Relaxed structures: Pnnm CuSe2(010) on P-4m2 InGaAs2(100) [zincblende (110)]

4 cells of CuSe2(010) on 3 of InGaAs2(100), with [001] along [011]; the film is strained by +1.6% and −3.4% in the plane and +1.6% along its normal. The learned potential PET-MAD placed the film on the substrate, for up to three pairs of terminations. DFT then relaxed up to 6 Å on each side of the interface, with the rest of the substrate held and the rest of the film rigid, and the same atoms of each slab alone.

The interface (36 As, 16 Cu, 18 Ga, 18 In and 32 Se atoms), relaxed in r2SCAN+rVV10:
120
Lattice="4.1287 5.929 0 -8.2574 5.929 0 0 0 50.4" pbc="T T F"
As -0.004 1.472 7.039
As -4.133 7.401 7.039
As -0.004 7.401 7.039
Ga -2.068 2.571 7.807
Ga -6.197 8.5 7.807
Ga -2.068 8.5 7.807
In 0.001 0.029 9.274
In -4.128 5.958 9.274
In 0.001 5.958 9.274
As -2.065 4.346 9.468
As 2.063 4.346 9.468
As -2.065 10.274 9.468
As 0.002 1.565 11.444
As -4.127 7.494 11.444
As 0.002 7.494 11.444
Ga -2.063 2.944 11.51
Ga -6.191 8.873 11.51
Ga -2.063 8.873 11.51
In 0 0 13.545
As -2.064 4.327 13.545
As 2.064 4.327 13.545
In -4.129 5.929 13.545
In 0 5.929 13.545
As -2.064 10.256 13.545
As 0 1.602 15.61
Ga -2.064 2.965 15.61
Ga 2.064 2.965 15.61
As -4.129 7.531 15.61
As 0 7.531 15.61
Ga -2.064 8.893 15.61
In 0 0 17.674
As -2.064 4.327 17.674
As 2.064 4.327 17.674
In -4.129 5.929 17.674
In 0 5.929 17.674
As -2.064 10.256 17.674
As 0 1.602 19.738
Ga -2.064 2.965 19.738
Ga 2.064 2.965 19.738
As -4.129 7.531 19.738
As 0 7.531 19.738
Ga -2.064 8.893 19.738
In 0 0 21.803
As -2.064 4.327 21.803
As 2.064 4.327 21.803
In -4.129 5.929 21.803
In 0 5.929 21.803
As -2.064 10.256 21.803
As 0 1.602 23.867
Ga -2.064 2.965 23.867
Ga 2.064 2.965 23.867
As -4.129 7.531 23.867
As 0 7.531 23.867
Ga -2.064 8.893 23.867
As 2.082 4.334 25.937
As -2.078 4.364 25.878
In -8.216 5.908 25.905
As -2.039 10.244 25.914
In 0.007 5.946 25.962
In -4.144 5.982 25.982
As 0.032 1.651 27.913
Ga -2.03 3.009 27.906
As -0.016 7.598 28.021
Ga -6.138 8.859 27.976
Ga -2.094 8.99 28.036
As -4.087 7.491 28.134
As 2.06 4.551 29.884
In -0.264 5.812 29.904
In -8.071 5.904 29.852
In -4.077 5.556 29.977
As -2 3.924 30.131
As -2.117 10.061 30.221
Se 2.085 3.434 32.042
Se -2.552 6.356 32.114
Se -4.097 3.157 32.512
Se -8.002 6.287 32.528
Cu -1.934 4.047 33.149
Cu -4.006 9.889 33.301
Se 0.408 4.625 33.38
Cu 0.408 6.942 33.439
Cu -5.901 6.647 33.615
Se -1.388 1.64 33.694
Se -3.759 7.53 33.784
Se -5.688 4.236 33.896
Se -2.622 4.484 35.585
Se -0.553 7.362 35.616
Se -4.732 10.406 35.626
Se -6.779 7.462 35.701
Cu -0.855 0.978 36.289
Cu -4.964 3.89 36.323
Cu -2.894 6.852 36.38
Cu 1.282 3.896 36.479
Se -1.071 3.383 36.961
Se 1.004 6.281 36.998
Se -3.178 9.265 37.002
Se -5.221 6.319 37.058
Se -0.052 0.377 38.789
Se -4.181 3.342 38.789
Se 2.012 3.342 38.789
Se -2.117 6.306 38.789
Cu -1.857 3.899 39.521
Cu -5.986 6.863 39.521
Cu 0.207 6.863 39.521
Cu -3.922 9.828 39.521
Se -1.582 1.485 40.169
Se -5.71 4.45 40.169
Se 0.483 4.45 40.169
Se -3.646 7.414 40.169
Se -2.566 4.407 42.093
Se -6.694 7.372 42.093
Se -0.501 7.372 42.093
Se -4.63 10.336 42.093
Cu -0.858 0.953 42.467
Cu -4.986 3.918 42.467
Cu 1.207 3.918 42.467
Cu -2.922 6.883 42.467
Se -0.978 3.261 43.406
Se -5.106 6.226 43.406
Se 1.087 6.226 43.406
Se -3.042 9.19 43.406

The strained slab of Pnnm CuSe2(010) alone (16 Cu and 32 Se atoms), relaxed in r2SCAN+rVV10:
48
Lattice="4.1287 5.929 0 -8.2574 5.929 0 0 0 24" pbc="T T F"
Se 0.058 0.301 6.485
Se -4.07 3.266 6.486
Se 2.123 3.266 6.486
Se -2.005 6.23 6.486
Cu -1.888 3.927 7.412
Cu -6.018 6.892 7.412
Cu 0.176 6.892 7.412
Cu -3.953 9.856 7.412
Se -1.562 1.481 7.745
Se -5.691 4.446 7.744
Se 0.502 4.445 7.746
Se -3.627 7.41 7.745
Se -2.63 4.47 9.733
Se -6.758 7.435 9.733
Se -0.566 7.435 9.733
Se -4.694 10.4 9.733
Cu -0.828 0.95 10.41
Cu -4.957 3.914 10.41
Cu 1.236 3.915 10.408
Cu -2.893 6.879 10.408
Se -1.081 3.347 11.085
Se -5.209 6.311 11.085
Se 0.984 6.312 11.085
Se -3.145 9.275 11.085
Se -0.053 0.382 12.864
Se -4.181 3.347 12.864
Se 2.012 3.347 12.864
Se -2.117 6.311 12.864
Cu -1.858 3.903 13.596
Cu -5.986 6.868 13.596
Cu 0.207 6.868 13.596
Cu -3.922 9.832 13.596
Se -1.582 1.49 14.244
Se -5.711 4.455 14.244
Se 0.482 4.455 14.244
Se -3.646 7.419 14.244
Se -2.566 4.412 16.169
Se -6.695 7.377 16.169
Se -0.502 7.377 16.169
Se -4.63 10.341 16.169
Cu -0.858 0.958 16.543
Cu -4.987 3.923 16.543
Cu 1.206 3.923 16.543
Cu -2.922 6.887 16.543
Se -0.978 3.266 17.482
Se -5.107 6.23 17.482
Se 1.086 6.23 17.482
Se -3.042 9.195 17.482

The interface (36 As, 16 Cu, 18 Ga, 18 In and 32 Se atoms), relaxed in r2SCAN+rVV10:
120
Lattice="4.1287 5.929 0 -8.2574 5.929 0 0 0 50.4" pbc="T T F"
As -2.07 4.101 7.127
As 2.058 4.101 7.127
As -2.07 10.031 7.127
In -4.135 5.509 7.766
In -0.006 5.509 7.766
In -4.135 11.438 7.766
Ga -2.063 2.978 9.327
Ga 2.066 2.978 9.327
Ga -2.063 8.907 9.327
As 0 1.605 9.374
As -4.128 7.534 9.374
As 0 7.534 9.374
As -2.064 4.307 11.443
As 2.065 4.307 11.443
As -2.064 10.236 11.443
In -4.128 5.923 11.466
In 0.001 5.923 11.466
In -4.128 11.852 11.466
As 0 1.602 13.515
Ga -2.064 2.965 13.515
Ga 2.064 2.965 13.515
As -4.129 7.531 13.515
As 0 7.531 13.515
Ga -2.064 8.893 13.515
In 0 0 15.579
As -2.064 4.327 15.579
As 2.064 4.327 15.579
In -4.129 5.929 15.579
In 0 5.929 15.579
As -2.064 10.256 15.579
As 0 1.602 17.644
Ga -2.064 2.965 17.644
Ga 2.064 2.965 17.644
As -4.129 7.531 17.644
As 0 7.531 17.644
Ga -2.064 8.893 17.644
In 0 0 19.708
As -2.064 4.327 19.708
As 2.064 4.327 19.708
In -4.129 5.929 19.708
In 0 5.929 19.708
As -2.064 10.256 19.708
As 0 1.602 21.773
Ga -2.064 2.965 21.773
Ga 2.064 2.965 21.773
As -4.129 7.531 21.773
As 0 7.531 21.773
Ga -2.064 8.893 21.773
In 0 0 23.837
As -2.064 4.327 23.837
As 2.064 4.327 23.837
In -4.129 5.929 23.837
In 0 5.929 23.837
As -2.064 10.256 23.837
As 0.006 1.581 25.922
Ga -2.05 2.927 25.861
Ga 2.044 2.994 25.915
As -4.16 7.534 25.889
As -0.003 7.502 25.95
Ga -2.081 8.87 25.86
As -2.084 4.342 27.87
In -4.141 5.916 27.94
As -2.145 10.327 27.857
As 2.114 4.289 28.021
In 0.027 5.849 28.018
In -0.066 0.124 28.114
Ga -2.294 8.582 29.508
Ga -1.939 2.906 29.832
Ga -6.141 8.632 29.95
As -0.046 7.683 29.968
As -4.079 7.173 30.219
As -0.02 1.487 30.339
Se -4.845 9.583 31.892
Se -0.201 6.634 32.152
Se -1.924 3.491 32.31
Se -6.335 6.278 32.516
Cu -4.152 7.224 32.929
Cu 2.04 7.16 33.247
Se -1.87 7.833 33.425
Cu 0.117 3.879 33.499
Se -3.547 4.807 33.504
Cu -1.729 10.126 33.498
Se 2.255 4.782 33.619
Se 0.35 1.482 33.87
Se -4.834 7.662 35.462
Se -0.764 4.685 35.591
Se 1.29 7.662 35.551
Se -2.8 10.556 35.599
Cu -3.088 4.146 36.242
Cu -7.183 7.075 36.276
Cu -5.135 10.008 36.333
Cu -0.961 7.061 36.37
Se 2.829 6.502 36.928
Se -3.312 6.553 36.863
Se 0.801 3.56 36.97
Se -1.23 9.453 36.951
Se -2.288 3.553 38.712
Se -6.416 6.517 38.712
Se -0.223 6.517 38.712
Se -4.352 9.482 38.712
Cu 0.036 4.109 39.444
Cu -4.093 7.074 39.444
Cu 2.1 7.074 39.444
Cu -2.028 10.038 39.444
Se 0.312 1.696 40.093
Se -3.817 4.66 40.093
Se 2.376 4.66 40.093
Se -1.753 7.625 40.093
Se -0.672 4.618 42.017
Se -4.801 7.582 42.017
Se 1.392 7.582 42.017
Se -2.737 10.547 42.017
Cu -3.093 4.129 42.391
Cu -7.221 7.093 42.391
Cu -1.028 7.093 42.391
Cu -5.157 10.058 42.391
Se 0.916 3.472 43.33
Se -3.213 6.436 43.33
Se 2.98 6.436 43.33
Se -1.148 9.401 43.33
